Relaxed structures from a DFT study of a free-standing (001) film of 6 cation layers cut from polar orthorhombic (Pca21) Hf0.5Zr0.5O2; polar axis c, Hf and Zr in alternate planes, with 4 H2O taken up on each face and 1 × (H⁺ taken off on the positive face and H⁺ added on the negative face) per 26 Å² cell

They can include metastable forms, forms that only their symmetry keeps from distorting, and reference structures, such as a clean host or a free molecule. Many lattices were held, and may come from another functional. Learned potentials proposed many of the starting structures, and made any amorphous part.

A film (16 H, 6 Hf, 32 O and 6 Zr atoms), relaxed in r2SCAN+rVV10:
60
Lattice="5.0381 0 0 -0.0016 5.2489 0 0 0 34.9" pbc="T T F"
H 2.583 3.005 7.029
H 2.567 4.585 6.996
O 3.188 1.171 7.327
O 2.123 3.798 7.356
H 4.143 1.141 7.45
H 2.811 1.214 8.248
H 2.598 3.934 8.909
O 2.156 1.394 9.8
H 1.443 2.076 9.826
O 2.866 4.068 9.865
H 4.008 5.183 10.1
O 4.628 0.623 10.474
O 0.418 3.258 10.689
Zr 3.688 2.452 11.096
Hf 1.383 5.006 11.11
O 2.311 1.214 12.346
O 2.754 3.882 12.352
O 4.608 1.952 13.03
O 0.402 4.612 13.034
Hf 3.681 0.169 13.65
Zr 1.325 2.786 13.603
O 2.288 1.364 14.889
O 2.714 4.005 14.888
O 4.641 0.658 15.513
O 0.379 3.284 15.513
Zr 3.674 2.449 16.144
Hf 1.333 5.063 16.146
O 2.281 1.215 17.419
O 2.699 3.865 17.42
O 4.619 1.936 18.037
O 0.337 4.562 18.007
Hf 3.656 0.161 18.673
Zr 1.321 2.782 18.665
O 2.293 1.372 19.957
O 2.7 4.016 19.953
O 4.649 0.672 20.522
O 0.36 3.296 20.542
Zr 3.683 2.444 21.203
Hf 1.311 5.066 21.199
O 2.258 1.224 22.487
O 2.7 3.877 22.481
O 0.289 4.513 23.01
O 4.642 1.876 23.082
Hf 3.615 0.148 23.701
Zr 1.323 2.798 23.721
O 2.345 1.374 24.984
O 2.653 4.021 24.969
H 0.676 0.665 25.477
H 4.352 2.765 25.489
O 4.844 0.232 25.602
O 0.236 3.042 25.589
H 0.039 4.455 25.681
H 2.49 1.63 25.911
H 2.503 4.281 25.897
H 1.103 2.511 27.004
H 3.694 5.148 27.342
O 1.838 2.209 27.59
O 2.808 4.879 27.628
H 2.365 0.478 27.825
H 2.247 3.033 27.904

A film (16 H, 6 Hf, 32 O and 6 Zr atoms), relaxed in r2SCAN+rVV10:
60
Lattice="5.0381 0 0 -0.0016 5.2489 0 0 0 34.9" pbc="T T F"
H 2.653 3.059 7.035
H 2.637 4.641 7.007
O 3.242 1.226 7.345
O 2.19 3.852 7.359
H 4.195 1.194 7.485
H 2.85 1.258 8.259
H 2.631 3.968 8.917
O 2.174 1.414 9.809
H 1.462 2.097 9.837
O 2.885 4.089 9.879
H 4.025 5.202 10.115
O 4.646 0.643 10.484
O 0.435 3.276 10.702
Zr 3.704 2.47 11.108
Hf 1.4 5.025 11.121
O 2.327 1.232 12.356
O 2.77 3.9 12.364
O 4.624 1.971 13.041
O 0.418 4.631 13.045
Zr 1.34 2.804 13.615
Hf 3.697 0.187 13.661
O 2.304 1.383 14.9
O 2.73 4.024 14.9
O 4.658 0.678 15.524
O 0.395 3.304 15.525
Zr 3.69 2.468 16.155
Hf 1.351 5.082 16.157
O 2.299 1.235 17.431
O 2.716 3.885 17.431
O 4.637 1.957 18.048
O 0.354 4.584 18.019
Hf 3.674 0.183 18.686
Zr 1.338 2.803 18.677
O 2.311 1.395 19.968
O 2.719 4.039 19.964
O 4.666 0.697 20.539
O 0.377 3.322 20.554
Zr 3.699 2.469 21.217
Hf 1.331 5.091 21.211
O 2.279 1.257 22.495
O 2.717 3.909 22.488
O 0.317 4.54 23.03
O 4.659 1.906 23.109
Hf 3.632 0.176 23.708
Zr 1.35 2.828 23.744
O 2.302 1.337 24.994
O 2.758 3.986 24.967
H 0.712 0.719 25.438
H 4.423 2.84 25.531
O 4.868 0.305 25.6
O 0.306 3.12 25.625
H 0.056 4.528 25.692
H 2.51 1.437 25.944
H 2.607 4.063 25.928
H 3.948 0.892 27.166
H 1.251 3.449 27.154
O 3.13 1.158 27.625
O 2.049 3.77 27.626
H 2.702 0.315 27.861
H 2.506 2.954 27.893

A film (16 H, 6 Hf, 32 O and 6 Zr atoms), relaxed in r2SCAN+rVV10:
60
Lattice="5.0381 0 0 -0.0016 5.2489 0 0 0 35" pbc="T T F"
H 2.831 0.403 7.01
H 2.451 2.796 7.156
H 1.179 3.68 7.27
O 2.139 3.723 7.33
O 3.093 1.248 7.4
H 2.763 1.197 8.329
H 2.649 3.951 8.986
O 2.193 1.408 9.924
O 2.912 4.083 9.928
H 1.477 2.089 9.954
H 4.063 5.208 10.177
O 4.667 0.627 10.606
O 0.464 3.279 10.752
Zr 3.739 2.463 11.178
Hf 1.435 5.019 11.207
O 2.365 1.227 12.449
O 2.81 3.893 12.43
O 4.671 1.967 13.114
O 0.463 4.617 13.124
Hf 3.745 0.183 13.735
Zr 1.388 2.793 13.698
O 2.357 1.374 14.984
O 2.783 4.016 14.973
O 4.713 0.67 15.596
O 0.449 3.295 15.605
Zr 3.744 2.459 16.233
Hf 1.404 5.074 16.235
O 2.354 1.225 17.511
O 2.771 3.876 17.509
O 4.693 1.946 18.125
O 0.409 4.573 18.095
Hf 3.73 0.173 18.764
Zr 1.395 2.792 18.755
O 2.37 1.385 20.05
O 2.775 4.029 20.044
O 4.727 0.685 20.611
O 0.434 3.31 20.63
Zr 3.76 2.457 21.295
Hf 1.388 5.079 21.291
O 2.338 1.236 22.58
O 2.779 3.889 22.574
O 0.368 4.525 23.102
O 4.723 1.889 23.173
Hf 3.695 0.161 23.793
Zr 1.404 2.81 23.815
O 2.426 1.386 25.077
O 2.736 4.034 25.062
H 0.76 0.679 25.569
H 4.433 2.781 25.584
O 4.927 0.246 25.693
O 0.317 3.056 25.682
H 0.122 4.47 25.772
H 2.573 1.647 26.004
H 2.588 4.296 25.99
H 1.194 2.533 27.098
H 3.785 5.176 27.421
O 1.935 2.234 27.678
O 2.904 4.903 27.718
H 2.46 0.502 27.918
H 2.342 3.058 27.99
